Relaxed structures from a DFT study of As on N's site next to a vacancy of Ga in GaN (P63mc)

They can include metastable forms and reference structures, such as a clean host or a free molecule. Learned potentials proposed many of the starting structures, and made any amorphous part.

A periodic cell (AsGa149N149, charge -3), relaxed in DD-r2SCAN (18.4% exact exchange):
299
Lattice="15.8551 0 0 -7.9275 13.7309 0 0 0 15.4707" pbc="T T T"
Ga 6.339 1.829 0.003
Ga 9.514 1.829 0.003
Ga -1.586 4.575 0
Ga 1.585 4.575 0
Ga 4.755 4.576 0.006
Ga 7.927 4.576 0.008
Ga 11.099 4.576 0.006
Ga -3.17 7.323 0.004
Ga -0.001 7.323 0.003
Ga 3.169 7.323 0.004
Ga -1.586 10.071 0.002
Ga 1.585 10.071 0.002
Ga -0.001 12.816 0.002
N -0.001 1.842 1.919
N 3.18 1.84 1.932
N 6.342 1.833 1.947
N 9.512 1.833 1.947
N 12.674 1.84 1.932
N -1.587 4.58 1.942
N 1.586 4.58 1.942
N 4.758 4.58 1.948
N 11.096 4.58 1.948
N -3.171 7.324 1.946
N -0.001 7.324 1.946
N 3.17 7.324 1.946
N 6.342 7.318 1.935
N 9.512 7.318 1.935
N -4.748 10.069 1.92
N -1.584 10.072 1.943
N 1.583 10.072 1.943
N 4.747 10.069 1.92
N 7.927 10.078 1.897
N -6.327 12.83 1.883
N -3.164 12.822 1.935
N -0.001 12.818 1.945
N 3.163 12.822 1.935
N 6.326 12.83 1.883
N 7.927 4.578 1.951
Ga 6.343 9.165 2.547
Ga 9.511 9.165 2.547
Ga 7.927 11.932 2.511
Ga 1.584 0.917 2.556
Ga 4.751 0.915 2.586
Ga 7.927 0.917 2.584
Ga 11.102 0.915 2.586
Ga 14.27 0.917 2.556
Ga -0.001 3.658 2.579
Ga 3.171 3.661 2.584
Ga 6.341 3.663 2.587
Ga 9.513 3.663 2.587
Ga 12.683 3.661 2.584
Ga -1.588 6.408 2.583
Ga 1.586 6.408 2.583
Ga 4.76 6.414 2.585
Ga 7.927 6.416 2.585
Ga 11.094 6.414 2.585
Ga -3.176 9.159 2.581
Ga -0.001 9.157 2.582
Ga 3.175 9.159 2.581
Ga -4.764 11.903 2.559
Ga -1.59 11.904 2.585
Ga 1.588 11.904 2.585
Ga 4.762 11.903 2.559
N 7.927 11.969 4.401
N 1.585 0.946 4.476
N 4.753 0.917 4.525
N 7.927 0.919 4.526
N 11.1 0.917 4.525
N 14.269 0.946 4.476
N -0.001 3.674 4.518
N 3.174 3.67 4.522
N 6.343 3.666 4.528
N 9.511 3.666 4.528
N 12.68 3.67 4.522
N -1.586 6.41 4.524
N 1.585 6.41 4.524
N 4.759 6.415 4.525
N 7.927 6.417 4.527
N 11.095 6.415 4.525
N -3.166 9.152 4.518
N -0.001 9.154 4.522
N 3.164 9.152 4.518
N 6.33 9.155 4.47
N 9.523 9.155 4.47
N -4.749 11.889 4.481
N -1.586 11.903 4.522
N 1.584 11.903 4.522
N 4.747 11.889 4.481
Ga -0.001 1.823 5.144
Ga 7.927 10.13 5.091
Ga 3.155 1.825 5.171
Ga 6.335 1.83 5.164
Ga 9.518 1.83 5.164
Ga 12.699 1.825 5.171
Ga -1.587 4.576 5.159
Ga 1.585 4.576 5.159
Ga 4.755 4.585 5.162
Ga 7.927 4.589 5.167
Ga 11.098 4.585 5.162
Ga -3.173 7.329 5.162
Ga -0.001 7.325 5.159
Ga 3.172 7.329 5.162
Ga 6.345 7.355 5.164
Ga 9.508 7.355 5.164
Ga -4.768 10.076 5.159
Ga -1.589 10.073 5.159
Ga 1.587 10.073 5.159
Ga 4.767 10.076 5.159
Ga -6.351 12.826 5.162
Ga -3.194 12.808 5.17
Ga -0.001 12.815 5.162
Ga 3.193 12.808 5.17
Ga 6.35 12.826 5.162
N -6.1 12.966 6.984
N 6.098 12.966 6.984
N -0.001 1.846 7.086
N 6.344 1.838 7.105
N 9.509 1.838 7.105
N 3.193 1.888 7.104
N 12.661 1.888 7.104
N -1.584 4.584 7.103
N 1.582 4.584 7.103
N 4.761 4.589 7.104
N 7.927 4.589 7.11
N 11.093 4.589 7.104
N -3.159 7.317 7.106
N -0.001 7.321 7.104
N 3.157 7.317 7.106
N 6.321 7.312 7.106
N 9.533 7.312 7.106
N -4.68 10.053 7.094
N -1.561 10.066 7.101
N 1.56 10.066 7.101
N 4.678 10.053 7.094
N -3.12 12.811 7.104
N -0.001 12.82 7.103
N 3.119 12.811 7.104
As 7.927 10.73 7.331
Ga 1.586 0.894 7.712
Ga 4.739 0.908 7.718
Ga 7.927 0.917 7.731
Ga 11.115 0.908 7.718
Ga 14.268 0.894 7.712
Ga -0.001 3.649 7.729
Ga 3.176 3.677 7.736
Ga 6.341 3.667 7.733
Ga 9.513 3.667 7.733
Ga 12.678 3.677 7.736
Ga -1.582 6.404 7.737
Ga 1.581 6.404 7.737
Ga 4.751 6.411 7.739
Ga 7.927 6.437 7.738
Ga 11.102 6.411 7.739
Ga -0.001 9.15 7.739
Ga -3.144 9.155 7.738
Ga 3.142 9.155 7.738
Ga -4.781 11.907 7.708
Ga -1.576 11.899 7.735
Ga 1.575 11.899 7.735
Ga 4.78 11.907 7.708
Ga 6.298 9.161 7.773
Ga 9.555 9.161 7.773
N 1.59 0.924 9.672
N 4.758 0.914 9.675
N 7.927 0.914 9.681
N 11.096 0.914 9.675
N 14.263 0.924 9.672
N -0.001 3.661 9.679
N 3.17 3.666 9.685
N 6.34 3.659 9.682
N 9.513 3.659 9.682
N 12.684 3.666 9.685
N -1.583 6.404 9.685
N 1.581 6.404 9.685
N 4.746 6.394 9.688
N 7.927 6.4 9.691
N 11.108 6.394 9.688
N -3.155 9.146 9.689
N -0.001 9.147 9.686
N 3.154 9.146 9.689
N 6.299 9.107 9.746
N 9.555 9.107 9.746
N -4.743 11.889 9.673
N -1.577 11.895 9.685
N 1.576 11.895 9.685
N 4.741 11.889 9.673
N 7.927 11.892 10.074
Ga -0.001 1.811 10.295
Ga 3.163 1.824 10.298
Ga 6.337 1.825 10.306
Ga 9.517 1.825 10.306
Ga 12.69 1.824 10.298
Ga -1.583 4.571 10.311
Ga 1.582 4.571 10.311
Ga 4.752 4.57 10.316
Ga 7.927 4.574 10.311
Ga 11.102 4.57 10.316
Ga -3.171 7.321 10.315
Ga -0.001 7.32 10.316
Ga 3.169 7.321 10.315
Ga 6.333 7.306 10.335
Ga 9.521 7.306 10.335
Ga -4.753 10.071 10.319
Ga -1.583 10.068 10.316
Ga 1.582 10.068 10.316
Ga 4.752 10.071 10.319
Ga 7.927 10.057 10.294
Ga -6.351 12.803 10.284
Ga -3.178 12.808 10.297
Ga -0.001 12.814 10.313
Ga 3.177 12.808 10.297
Ga 6.35 12.803 10.284
N -0.001 1.834 12.251
N 3.18 1.841 12.251
N 6.344 1.83 12.256
N 9.51 1.83 12.256
N 12.674 1.841 12.251
N -1.586 4.578 12.259
N 1.585 4.578 12.259
N 4.757 4.572 12.263
N 7.927 4.567 12.261
N 11.097 4.572 12.263
N -3.169 7.318 12.264
N -0.001 7.321 12.264
N 3.167 7.318 12.264
N 6.335 7.295 12.281
N 9.519 7.295 12.281
N 7.927 10.006 12.291
N -4.745 10.067 12.272
N -1.581 10.067 12.264
N 1.579 10.067 12.264
N 4.743 10.067 12.272
N -6.289 12.843 12.281
N -3.155 12.817 12.251
N -0.001 12.817 12.261
N 3.154 12.817 12.251
N 6.288 12.843 12.281
Ga 7.927 11.898 12.735
Ga 1.592 0.918 12.88
Ga 4.755 0.913 12.881
Ga 7.927 0.915 12.889
Ga 11.099 0.913 12.881
Ga 14.262 0.918 12.88
Ga -0.001 3.655 12.884
Ga 3.171 3.659 12.888
Ga 6.341 3.657 12.892
Ga 9.513 3.657 12.892
Ga 12.683 3.659 12.888
Ga -1.586 6.404 12.894
Ga 1.584 6.404 12.894
Ga 4.751 6.399 12.899
Ga 7.927 6.398 12.9
Ga 11.103 6.399 12.899
Ga 6.338 9.142 12.887
Ga 9.515 9.142 12.887
Ga -3.17 9.152 12.892
Ga -0.001 9.153 12.896
Ga 3.168 9.152 12.892
Ga -4.747 11.905 12.887
Ga -1.585 11.901 12.889
Ga 1.583 11.901 12.889
Ga 4.746 11.905 12.887
N 1.588 0.933 14.825
N 4.759 0.917 14.829
N 7.927 0.917 14.837
N 11.094 0.917 14.829
N 14.266 0.933 14.825
N -0.001 3.67 14.829
N 3.172 3.666 14.835
N 6.342 3.661 14.84
N 9.512 3.661 14.84
N 12.682 3.666 14.835
N -1.585 6.408 14.839
N 1.583 6.408 14.839
N 4.75 6.403 14.843
N 7.927 6.4 14.843
N 11.103 6.403 14.843
N -3.162 9.148 14.836
N 3.161 9.148 14.836
N 6.33 9.145 14.835
N 9.524 9.145 14.835
N -0.001 9.152 14.841
N -4.741 11.897 14.83
N -1.582 11.9 14.835
N 1.581 11.9 14.835
N 4.739 11.897 14.83
N 7.927 11.904 14.764
Ga 7.927 10.086 15.42
Ga -6.35 12.814 15.413
Ga 6.348 12.814 15.413
Ga -0.001 1.834 15.456
Ga 3.171 1.831 15.465
Ga 12.683 1.831 15.465
Ga 6.341 7.323 15.468
Ga 9.513 7.323 15.468
Ga -4.753 10.07 15.457
Ga 4.752 10.07 15.457
Ga -3.171 12.817 15.468
Ga 3.17 12.817 15.468

A periodic cell (AsGa149N149, charge -2, net moment 1 μB), relaxed in r2SCAN:
299
Lattice="15.919 0 0 -7.9595 13.7863 0 0 0 15.5531" pbc="T T T"
Ga -0.008 1.828 0.003
Ga 3.178 1.835 0.004
Ga 6.364 1.847 -0.001
Ga 12.734 1.84 -0.001
Ga -1.583 4.597 0.006
Ga 1.61 4.558 0.006
Ga 4.781 4.589 -0.001
Ga 11.152 4.603 0
Ga -3.149 7.373 0.014
Ga 9.562 7.357 0
Ga -4.77 10.117 0.006
Ga 7.96 10.109 -0.001
Ga -6.381 12.866 0.003
Ga -3.208 12.902 0.006
Ga 0.073 7.29 0.076
Ga -1.61 10.205 0.076
N 9.546 1.839 1.947
N 3.178 7.333 1.947
N 6.365 7.349 1.947
N 4.766 10.103 1.943
N -0.021 12.873 1.947
N 3.172 12.863 1.943
N -0.007 1.83 1.958
N 3.175 1.833 1.959
N 6.358 1.841 1.957
N 12.73 1.834 1.955
N -1.601 4.58 1.961
N 1.591 4.575 1.963
N 4.773 4.586 1.957
N 7.958 4.595 1.953
N 11.141 4.594 1.956
N -0.017 7.294 2.034
N -3.188 7.351 1.969
N 9.549 7.352 1.956
N -4.794 10.11 1.961
N -1.651 10.125 2.034
N 7.953 10.109 1.955
N -6.379 12.865 1.958
N -3.202 12.877 1.963
N 6.357 12.862 1.95
N 1.555 10.089 2.143
Ga 1.585 0.915 2.595
Ga 4.77 0.923 2.596
Ga 7.955 0.911 2.579
Ga 11.133 0.902 2.575
Ga 14.317 0.91 2.588
Ga -0.005 3.67 2.596
Ga 3.184 3.67 2.596
Ga 6.366 3.676 2.591
Ga 9.548 3.671 2.586
Ga 12.728 3.665 2.594
Ga -1.607 6.413 2.622
Ga 1.6 6.42 2.611
Ga 4.766 6.435 2.579
Ga 7.953 6.434 2.586
Ga 11.139 6.432 2.594
Ga -3.21 9.189 2.622
Ga -0.016 9.182 2.599
Ga 3.141 9.193 2.55
Ga 6.347 9.191 2.575
Ga 9.538 9.191 2.594
Ga -4.784 11.948 2.596
Ga 1.572 11.91 2.55
Ga 4.752 11.935 2.572
Ga 7.946 11.945 2.588
Ga -1.6 11.962 2.611
N 7.953 0.927 4.539
N 11.141 0.923 4.536
N 14.323 0.916 4.545
N 6.367 3.677 4.547
N 9.549 3.677 4.544
N 12.729 3.672 4.549
N 4.779 6.425 4.539
N 7.958 6.432 4.544
N 3.198 9.173 4.548
N 6.369 9.187 4.536
N 9.544 9.188 4.549
N 4.772 11.946 4.533
N 7.955 11.947 4.545
N 1.583 11.97 4.548
N 1.587 0.917 4.55
N 4.77 0.922 4.551
N -0.005 3.67 4.552
N 3.183 3.671 4.551
N -1.612 6.417 4.573
N 1.594 6.42 4.565
N 11.135 6.429 4.551
N -3.209 9.182 4.573
N -0.038 9.169 4.581
N -4.784 11.947 4.552
N -1.603 11.957 4.565
Ga 1.585 10.106 5.116
Ga -0.006 1.833 5.186
Ga 3.18 1.836 5.189
Ga 6.367 1.839 5.182
Ga 9.548 1.835 5.174
Ga 12.728 1.833 5.18
Ga -1.599 4.585 5.195
Ga 1.59 4.589 5.189
Ga 4.775 4.595 5.182
Ga 7.958 4.595 5.182
Ga 11.139 4.592 5.186
Ga -3.194 7.347 5.2
Ga -0.009 7.343 5.186
Ga 3.188 7.351 5.176
Ga 6.363 7.352 5.174
Ga 9.546 7.351 5.186
Ga -4.789 10.11 5.195
Ga -1.605 10.108 5.186
Ga 4.769 10.104 5.165
Ga 7.951 10.107 5.18
Ga -6.375 12.865 5.186
Ga -3.191 12.87 5.189
Ga 0 12.872 5.176
Ga 3.175 12.865 5.165
Ga 6.357 12.862 5.176
N -0.002 1.836 7.14
N 3.181 1.837 7.141
N 6.365 1.841 7.136
N 9.551 1.842 7.13
N 12.736 1.84 7.135
N -1.594 4.589 7.147
N 1.59 4.585 7.141
N 4.776 4.592 7.136
N 7.96 4.596 7.138
N 11.143 4.596 7.142
N -0.002 7.342 7.141
N 3.188 7.341 7.129
N 6.37 7.351 7.13
N 9.551 7.353 7.142
N -4.782 10.112 7.147
N -1.603 10.114 7.141
N 1.594 10.112 7.102
N 4.786 10.113 7.12
N 7.961 10.11 7.135
N -6.371 12.867 7.14
N -3.194 12.872 7.141
N -0.009 12.878 7.129
N 3.192 12.876 7.12
N 6.37 12.869 7.13
N -3.189 7.35 7.15
Ga 0.005 9.194 7.746
Ga 3.187 9.19 7.735
Ga 1.593 11.952 7.735
Ga 1.589 0.918 7.78
Ga 4.775 0.921 7.779
Ga 7.96 0.922 7.773
Ga 11.142 0.919 7.769
Ga 14.324 0.917 7.776
Ga -0.001 3.674 7.783
Ga 3.185 3.676 7.779
Ga 6.368 3.677 7.777
Ga 9.551 3.675 7.778
Ga 12.734 3.674 7.783
Ga -1.592 6.432 7.78
Ga 1.595 6.43 7.766
Ga 4.778 6.433 7.773
Ga 7.958 6.435 7.778
Ga 11.142 6.433 7.787
Ga -3.186 9.192 7.78
Ga 6.367 9.191 7.769
Ga 9.549 9.192 7.783
Ga -4.779 11.949 7.783
Ga 4.774 11.948 7.761
Ga 7.956 11.947 7.776
Ga -1.594 11.953 7.766
N 1.591 0.919 9.732
N 4.777 0.923 9.729
N 7.961 0.929 9.721
N 11.147 0.931 9.718
N 14.328 0.921 9.728
N 0.001 3.676 9.734
N 3.187 3.676 9.729
N 6.371 3.679 9.729
N 9.555 3.681 9.731
N 12.739 3.681 9.736
N -1.591 6.435 9.729
N 1.598 6.427 9.712
N 4.785 6.431 9.721
N 7.965 6.435 9.731
N 11.149 6.437 9.739
N -3.183 9.191 9.729
N 0.01 9.197 9.699
N 3.208 9.182 9.677
N 6.379 9.189 9.718
N 9.557 9.192 9.736
N -4.776 11.949 9.734
N 7.961 11.948 9.728
N -1.594 11.957 9.712
N 1.596 11.974 9.677
N 4.781 11.952 9.708
Ga 0.012 7.358 10.346
Ga -1.581 10.119 10.346
Ga 1.627 10.131 10.292
Ga -0.001 1.839 10.374
Ga 3.185 1.839 10.371
Ga 6.372 1.84 10.372
Ga 9.554 1.838 10.372
Ga 12.735 1.84 10.373
Ga -1.587 4.603 10.379
Ga 1.595 4.599 10.371
Ga 4.779 4.599 10.372
Ga 7.962 4.597 10.373
Ga 11.147 4.598 10.377
Ga -3.174 7.359 10.38
Ga 3.187 7.356 10.353
Ga 6.369 7.356 10.372
Ga 9.555 7.355 10.377
Ga -4.767 10.111 10.379
Ga 4.781 10.111 10.351
Ga 7.961 10.109 10.373
Ga -6.368 12.867 10.374
Ga -3.18 12.869 10.371
Ga 0.004 12.869 10.353
Ga 3.187 12.872 10.351
Ga 6.364 12.866 10.368
N 1.67 10.156 12.191
N 0 1.839 12.324
N 3.182 1.838 12.32
N 6.369 1.842 12.32
N 9.555 1.842 12.321
N 12.74 1.849 12.322
N -1.583 4.61 12.331
N 1.594 4.591 12.318
N 4.779 4.595 12.32
N 7.964 4.599 12.324
N 11.15 4.603 12.328
N 3.185 7.342 12.289
N -3.167 7.363 12.334
N 0.019 7.358 12.287
N 6.372 7.355 12.321
N 9.561 7.355 12.328
N -4.759 10.111 12.331
N -1.578 10.124 12.287
N 4.801 10.119 12.286
N 7.971 10.11 12.322
N -6.367 12.868 12.324
N -3.187 12.873 12.318
N -0.009 12.874 12.289
N 3.204 12.885 12.286
N 6.373 12.871 12.317
Ga 0.087 9.242 12.858
Ga 1.592 0.92 12.964
Ga 4.778 0.922 12.962
Ga 7.963 0.908 12.967
Ga 11.147 0.912 12.969
Ga 14.325 0.918 12.963
Ga 0.005 3.679 12.967
Ga 3.187 3.678 12.962
Ga 6.37 3.678 12.964
Ga 9.557 3.676 12.966
Ga 12.745 3.684 12.967
Ga 1.601 6.439 12.965
Ga 4.768 6.443 12.967
Ga 7.962 6.439 12.966
Ga 11.16 6.443 12.972
Ga -1.559 6.46 12.973
Ga -3.145 9.207 12.973
Ga 3.193 9.2 12.959
Ga 6.363 9.198 12.969
Ga 9.562 9.196 12.967
Ga 4.769 11.945 12.951
Ga 7.957 11.947 12.963
Ga -4.771 11.952 12.967
Ga -1.583 11.954 12.965
Ga 1.604 11.952 12.959
N 3.317 9.091 14.826
N 1.572 12.114 14.826
N 1.586 0.916 14.917
N 4.762 0.943 14.913
N 11.16 0.939 14.915
N 14.325 0.915 14.915
N 7.94 0.955 14.913
N 0 3.661 14.92
N 3.197 3.653 14.913
N 6.374 3.68 14.914
N 9.56 3.686 14.917
N 12.745 3.686 14.918
N 1.629 6.349 14.91
N -1.562 6.439 14.93
N 4.796 6.399 14.913
N 7.972 6.437 14.917
N 11.167 6.448 14.925
N -3.165 9.215 14.93
N 6.393 9.196 14.915
N 9.564 9.195 14.918
N 4.772 11.946 14.901
N 7.954 11.949 14.915
N -4.789 11.956 14.92
N -1.647 12.023 14.91
As 0.582 9.528 15.142
Ga 9.552 1.83 15.54
Ga 3.184 7.364 15.531
Ga 6.36 7.358 15.54
Ga 4.726 10.093 15.531
Ga 3.144 12.833 15.531
Ga 0.009 12.863 15.531
Ga 6.346 12.855 15.547
Ga 7.963 4.598 15.55

A periodic cell (AsGa149N149, charge -3), relaxed in r2SCAN:
299
Lattice="15.919 0 0 -7.9595 13.7863 0 0 0 15.5531" pbc="T T T"
Ga 6.364 1.837 0.003
Ga 9.552 1.837 0.003
Ga -1.593 4.594 0
Ga 1.59 4.594 0
Ga 4.773 4.595 0.006
Ga 7.958 4.594 0.009
Ga 11.143 4.595 0.006
Ga -3.184 7.353 0.005
Ga -0.001 7.352 0.004
Ga 3.181 7.353 0.005
Ga 6.366 7.352 -0.001
Ga 9.551 7.352 -0.001
Ga -1.593 10.112 0.002
Ga 1.591 10.112 0.002
Ga -3.185 12.869 -0.001
Ga -0.001 12.867 0.003
Ga 3.182 12.869 -0.001
N -0.001 1.849 1.929
N 3.192 1.847 1.942
N 12.725 1.847 1.942
N 6.367 7.348 1.945
N 9.549 7.348 1.945
N -4.768 10.11 1.93
N 4.765 10.11 1.93
N 7.958 10.119 1.909
N -6.353 12.882 1.895
N -3.178 12.874 1.945
N 3.175 12.874 1.945
N 6.351 12.882 1.895
N 6.367 1.841 1.956
N 9.549 1.841 1.956
N -1.594 4.598 1.952
N 1.592 4.598 1.952
N 4.776 4.599 1.957
N 7.958 4.597 1.96
N 11.14 4.599 1.957
N -3.184 7.353 1.955
N -0.001 7.354 1.955
N 3.182 7.353 1.955
N -1.592 10.112 1.953
N 1.589 10.112 1.953
N -0.001 12.87 1.954
Ga 7.958 11.98 2.529
Ga 1.59 0.921 2.572
Ga 4.77 0.919 2.6
Ga 7.958 0.92 2.599
Ga 11.146 0.919 2.6
Ga 14.326 0.921 2.572
Ga -0.001 3.673 2.594
Ga 3.183 3.676 2.599
Ga 6.366 3.678 2.601
Ga 9.55 3.678 2.601
Ga 12.733 3.676 2.599
Ga -1.595 6.434 2.598
Ga 1.592 6.434 2.598
Ga 4.778 6.44 2.6
Ga 7.958 6.442 2.6
Ga 11.138 6.44 2.6
Ga -3.189 9.196 2.596
Ga -0.001 9.194 2.596
Ga 3.186 9.196 2.596
Ga 6.367 9.202 2.564
Ga 9.549 9.202 2.564
Ga -4.783 11.951 2.575
Ga -1.597 11.952 2.599
Ga 1.594 11.952 2.599
Ga 4.78 11.951 2.575
N 7.958 12.017 4.427
N 1.591 0.95 4.501
N 4.772 0.921 4.548
N 7.958 0.923 4.548
N 11.145 0.92 4.548
N 14.325 0.95 4.501
N -0.001 3.689 4.541
N 3.186 3.684 4.545
N 12.73 3.684 4.545
N -1.593 6.436 4.547
N 1.591 6.436 4.547
N 4.777 6.441 4.548
N 11.139 6.441 4.548
N -3.179 9.189 4.541
N -0.001 9.191 4.544
N 3.176 9.189 4.541
N 6.355 9.193 4.495
N 9.561 9.193 4.495
N -4.769 11.937 4.505
N 4.766 11.937 4.506
N -1.593 11.951 4.545
N 1.59 11.951 4.545
N 6.368 3.681 4.551
N 9.548 3.681 4.551
N 7.958 6.443 4.55
Ga 7.958 10.171 5.129
Ga -0.001 1.831 5.173
Ga 3.168 1.833 5.199
Ga 6.36 1.837 5.192
Ga 9.556 1.837 5.192
Ga 12.749 1.833 5.199
Ga -1.594 4.595 5.187
Ga 1.591 4.595 5.187
Ga 4.774 4.604 5.191
Ga 7.958 4.608 5.195
Ga 11.143 4.604 5.191
Ga -3.187 7.359 5.19
Ga -0.001 7.355 5.187
Ga 3.184 7.359 5.19
Ga 6.37 7.385 5.193
Ga 9.546 7.385 5.193
Ga -4.787 10.116 5.188
Ga -1.595 10.114 5.187
Ga 1.593 10.114 5.187
Ga 4.785 10.116 5.188
Ga -6.377 12.878 5.192
Ga -3.207 12.86 5.199
Ga -0.001 12.866 5.19
Ga 3.205 12.86 5.199
Ga 6.374 12.878 5.192
N -6.132 13.013 7.023
N 6.129 13.013 7.023
N 6.369 1.846 7.142
N 9.547 1.846 7.142
N -0.001 1.852 7.123
N 3.204 1.894 7.141
N 12.712 1.894 7.141
N -1.59 4.602 7.139
N 1.588 4.602 7.139
N 4.779 4.608 7.14
N 7.958 4.608 7.146
N 11.137 4.608 7.14
N -3.172 7.347 7.143
N 3.17 7.347 7.143
N 6.346 7.343 7.143
N 9.57 7.343 7.143
N -0.001 7.351 7.14
N -4.7 10.095 7.131
N -1.569 10.107 7.138
N 1.566 10.108 7.138
N 4.697 10.095 7.131
N -3.135 12.863 7.141
N -0.001 12.872 7.139
N 3.132 12.863 7.141
As 7.958 10.79 7.375
Ga -4.801 11.955 7.749
Ga 4.798 11.955 7.749
Ga 1.591 0.895 7.754
Ga 4.758 0.912 7.76
Ga 7.958 0.921 7.773
Ga 11.159 0.912 7.76
Ga 14.325 0.895 7.754
Ga -0.001 3.663 7.77
Ga 3.188 3.691 7.778
Ga 6.366 3.683 7.775
Ga 9.55 3.683 7.775
Ga 12.728 3.691 7.778
Ga -1.589 6.43 7.779
Ga 1.586 6.43 7.779
Ga 4.771 6.438 7.781
Ga 11.146 6.438 7.781
Ga 7.958 6.464 7.78
Ga -3.158 9.193 7.779
Ga -0.001 9.187 7.78
Ga 3.155 9.193 7.779
Ga 6.33 9.202 7.813
Ga 9.587 9.202 7.813
Ga -1.583 11.948 7.777
Ga 1.581 11.948 7.777
N 1.596 0.926 9.722
N 4.776 0.917 9.725
N 7.958 0.918 9.731
N 11.141 0.917 9.725
N 14.321 0.926 9.722
N -0.001 3.675 9.729
N 3.182 3.68 9.735
N 6.365 3.674 9.733
N 9.551 3.674 9.733
N 12.734 3.68 9.735
N -1.59 6.43 9.735
N 1.587 6.43 9.735
N 4.765 6.42 9.738
N 7.958 6.426 9.741
N 11.152 6.42 9.738
N -3.169 9.184 9.739
N -0.001 9.184 9.736
N 3.167 9.184 9.739
N -4.763 11.937 9.723
N -1.585 11.943 9.735
N 1.582 11.943 9.735
N 4.761 11.937 9.723
N 6.325 9.145 9.796
N 9.592 9.145 9.796
N 7.958 11.938 10.102
Ga -6.38 12.852 10.339
Ga 6.377 12.852 10.339
Ga -0.001 1.818 10.351
Ga 3.175 1.831 10.354
Ga 6.362 1.833 10.361
Ga 9.555 1.833 10.361
Ga 12.742 1.831 10.354
Ga -1.59 4.589 10.366
Ga 1.588 4.589 10.366
Ga 4.77 4.589 10.371
Ga 7.958 4.593 10.367
Ga 11.146 4.589 10.371
Ga -0.001 7.349 10.371
Ga 6.358 7.336 10.391
Ga 9.558 7.336 10.39
Ga -3.184 7.351 10.37
Ga 3.182 7.351 10.37
Ga -4.773 10.111 10.375
Ga -1.591 10.109 10.371
Ga 1.588 10.109 10.371
Ga 4.77 10.111 10.375
Ga 7.958 10.099 10.351
Ga -3.192 12.859 10.353
Ga -0.001 12.865 10.368
Ga 3.19 12.859 10.353
N -0.001 1.84 12.315
N 3.191 1.847 12.315
N 6.369 1.838 12.32
N 9.548 1.838 12.32
N 12.725 1.847 12.315
N -1.593 4.596 12.323
N 1.59 4.596 12.323
N 4.775 4.59 12.327
N 7.958 4.586 12.325
N 11.141 4.59 12.327
N -3.182 7.347 12.327
N 3.18 7.347 12.327
N 6.36 7.325 12.345
N 9.556 7.325 12.345
N -0.001 7.351 12.327
N -4.765 10.108 12.336
N -1.588 10.108 12.328
N 1.585 10.108 12.328
N 4.763 10.108 12.336
N -6.318 12.892 12.343
N -3.17 12.868 12.315
N -0.001 12.869 12.325
N 3.167 12.868 12.315
N 6.316 12.892 12.343
N 7.958 10.049 12.354
Ga 7.958 11.946 12.818
Ga 1.597 0.92 12.95
Ga 14.319 0.92 12.95
Ga 4.773 0.916 12.95
Ga 7.958 0.919 12.959
Ga 11.143 0.916 12.95
Ga -0.001 3.669 12.953
Ga 3.183 3.673 12.957
Ga 6.366 3.672 12.961
Ga 9.55 3.672 12.961
Ga 12.734 3.673 12.957
Ga -1.593 6.43 12.963
Ga 1.59 6.43 12.963
Ga 4.77 6.425 12.969
Ga 7.958 6.424 12.97
Ga 11.147 6.425 12.969
Ga -3.184 9.19 12.961
Ga -0.001 9.19 12.965
Ga 3.181 9.19 12.961
Ga 6.364 9.179 12.957
Ga 9.553 9.179 12.957
Ga -1.592 11.949 12.958
Ga 1.589 11.949 12.958
Ga -4.768 11.953 12.957
Ga 4.765 11.953 12.957
N 7.958 11.952 14.847
N 1.594 0.936 14.904
N 4.778 0.921 14.907
N 7.958 0.92 14.915
N 11.139 0.921 14.907
N 14.323 0.936 14.904
N -0.001 3.685 14.907
N 3.184 3.68 14.912
N 6.367 3.676 14.918
N 9.55 3.676 14.918
N 12.733 3.68 14.912
N -1.592 6.433 14.917
N 1.589 6.433 14.917
N 4.769 6.429 14.921
N 7.958 6.426 14.921
N 11.147 6.429 14.921
N -3.176 9.185 14.914
N -0.001 9.189 14.918
N 3.173 9.185 14.914
N 6.355 9.182 14.914
N 9.561 9.182 14.913
N -4.761 11.945 14.909
N -1.589 11.948 14.913
N 1.587 11.948 14.913
N 4.758 11.945 14.909
Ga -0.001 1.841 15.54
Ga 3.183 1.838 15.548
Ga 12.733 1.838 15.548
Ga -4.773 10.11 15.541
Ga 4.77 10.11 15.541
Ga 7.958 10.125 15.507
Ga -6.375 12.866 15.501
Ga 6.372 12.866 15.501
